Relaxed structures: I41/a BaWO4(101) on I4/mmm Rb2HgO2(110)

1 cell of BaWO4(101) on 1 of Rb2HgO2(110), with [010] along [1-10]; the film is strained by +3.7% and +3.0% in the plane and −3.1% along its normal. The learned potential PET-MAD placed the film on the substrate, for up to three pairs of terminations. DFT then relaxed up to 6 Å on each side of the interface, with the rest of the substrate held and the rest of the film rigid, and the same atoms of each slab alone.

The interface (8 Ba, 7 Hg, 46 O, 14 Rb and 8 W atoms), relaxed in r2SCAN+rVV10:
83
Lattice="5.7801 0 0 -2.8901 7.1313 0 0 0 51.84" pbc="T T F"
Rb 2.886 2.426 6.748
O -0.006 1.966 6.824
Rb -0.002 4.703 6.752
O 2.888 5.162 6.825
Hg 2.889 7.129 6.812
Hg 2.888 0 9.619
O 2.881 1.969 9.61
O -0.001 5.163 9.615
Rb -0.003 2.396 9.683
Rb 2.888 4.737 9.683
Hg 0 0 12.559
O 0 1.984 12.559
Rb 2.89 2.386 12.559
Rb 0 4.745 12.559
O 2.89 5.147 12.559
Hg 2.89 0 15.449
O 2.89 1.984 15.449
Rb 0 2.386 15.449
Rb 2.89 4.745 15.449
O 0 5.147 15.449
Hg 0 0 18.34
O 0 1.984 18.34
Rb 2.89 2.386 18.34
Rb 0 4.745 18.34
O 2.89 5.147 18.34
Rb 0.026 2.491 21.123
O 2.924 2.044 21.215
Hg 2.903 0.08 21.291
Rb 2.89 4.792 21.309
O -0.007 5.245 21.369
O 0.088 2.022 23.792
Hg 0.046 0.099 24.043
Rb 2.975 2.331 24.159
Rb -0.02 4.664 24.285
O 2.875 5.26 24.367
O 3.604 0.295 26.566
O 2.104 2.709 26.886
Ba 2.619 5.315 26.907
O -0.795 4.039 27.373
W 2.559 1.196 27.688
O 1.089 0.213 27.994
O 0.929 5.581 28.959
W -0.322 4.317 29.053
O 3.366 1.591 29.243
O 0.381 2.863 29.828
O -1.793 4.879 29.921
Ba 5.435 0.188 30.291
Ba 2.529 3.12 31.532
O 0.949 5.439 31.731
O 1.829 0.422 31.981
O 4.699 1.569 32.455
W -0.382 6.082 32.742
O -1.699 4.895 33.004
O 0.963 3.141 33.778
W -0.354 1.954 34.04
O 0.345 6.467 34.327
O 0.324 0.482 34.8
O 4.096 2.598 35.052
Ba 2.514 4.916 35.251
Ba 2.529 0.749 36.494
O 0.949 3.068 36.693
O -1.061 5.182 36.943
O 1.809 6.329 37.417
W -0.382 3.71 37.704
O 4.081 2.523 37.966
O 0.963 0.77 38.74
W 2.536 6.714 39.002
O 0.344 4.096 39.289
O 3.215 5.242 39.762
O 4.096 0.226 40.014
Ba 2.514 2.545 40.213
Ba -0.404 5.466 41.472
O 0.93 0.683 41.698
O -1.053 2.833 41.884
O 1.776 4.094 42.447
W -0.455 1.327 42.635
O 3.923 0.222 42.804
O -1.855 5.491 43.857
W 2.466 4.452 44.065
O 0.14 1.572 44.274
Ba 2.467 0.343 44.916
O 2.906 2.929 44.859
O 1.299 5.357 45.041

The slab of I4/mmm Rb2HgO2(110) alone (7 Hg, 14 O and 14 Rb atoms), relaxed in r2SCAN+rVV10:
35
Lattice="5.7801 0 0 -2.8901 7.1313 0 0 0 30.72" pbc="T T F"
O -0.006 1.966 6.735
Rb 2.886 2.426 6.659
Rb -0.002 4.703 6.663
O 2.888 5.162 6.736
Hg 2.889 7.129 6.723
Hg 2.888 0 9.53
O 2.881 1.969 9.521
O -0.001 5.163 9.526
Rb -0.003 2.396 9.594
Rb 2.888 4.737 9.594
Hg 0 0 12.471
O 0 1.984 12.471
Rb 2.89 2.386 12.471
Rb 0 4.745 12.471
O 2.89 5.147 12.471
Hg 2.89 0 15.361
O 2.89 1.984 15.361
Rb 0 2.386 15.361
Rb 2.89 4.745 15.361
O 0 5.147 15.361
Hg 0 0 18.251
O 0 1.984 18.251
Rb 2.89 2.386 18.251
Rb 0 4.745 18.251
O 2.89 5.147 18.251
Rb 0.002 2.396 21.121
Rb 2.896 4.733 21.131
O 2.888 1.967 21.189
O 0.006 5.162 21.19
Hg 0.005 7.13 21.186
Hg 0.015 0.005 24.001
O 0.01 1.973 23.985
O 2.906 5.169 23.987
Rb 2.9 2.436 24.06
Rb 0.011 4.709 24.061

The strained slab of I41/a BaWO4(101) alone (8 Ba, 32 O and 8 W atoms), relaxed in r2SCAN+rVV10:
48
Lattice="5.7801 0 0 -2.8901 7.1313 0 0 0 32" pbc="T T F"
O 3.761 0.34 6.838
O 2.143 2.754 7.028
Ba 2.586 5.342 6.971
O -0.876 4.102 7.603
W 2.589 1.232 7.823
O 1.134 0.188 8.036
O 1.114 5.484 9.067
W -0.277 4.363 9.239
O 3.283 1.597 9.436
O 0.329 2.857 9.985
O -1.661 5.01 10.177
Ba 5.46 0.221 10.413
Ba 2.54 3.147 11.664
O 0.96 5.466 11.863
O 1.84 0.449 12.114
O 4.71 1.596 12.587
W -0.371 6.109 12.874
O -1.688 4.922 13.136
O 0.974 3.168 13.911
W -0.343 1.981 14.172
O 0.356 6.494 14.46
O 0.336 0.509 14.933
O 4.107 2.624 15.184
Ba 2.525 4.943 15.384
Ba 2.54 0.776 16.626
O 0.96 3.094 16.825
O -1.05 5.209 17.075
O 1.82 6.356 17.549
W -0.371 3.737 17.836
O 4.092 2.55 18.098
O 0.974 0.797 18.872
W 2.547 6.741 19.134
O 0.356 4.123 19.422
O 3.226 5.269 19.895
O 4.107 0.253 20.146
Ba 2.525 2.572 20.345
Ba -0.392 5.493 21.604
O 0.941 0.71 21.83
O -1.042 2.86 22.016
O 1.787 4.12 22.579
W -0.443 1.354 22.767
O 3.934 0.249 22.937
O -1.843 5.518 23.99
W 2.477 4.479 24.197
O 0.152 1.599 24.406
Ba 2.478 0.37 25.049
O 2.918 2.956 24.992
O 1.31 5.384 25.173
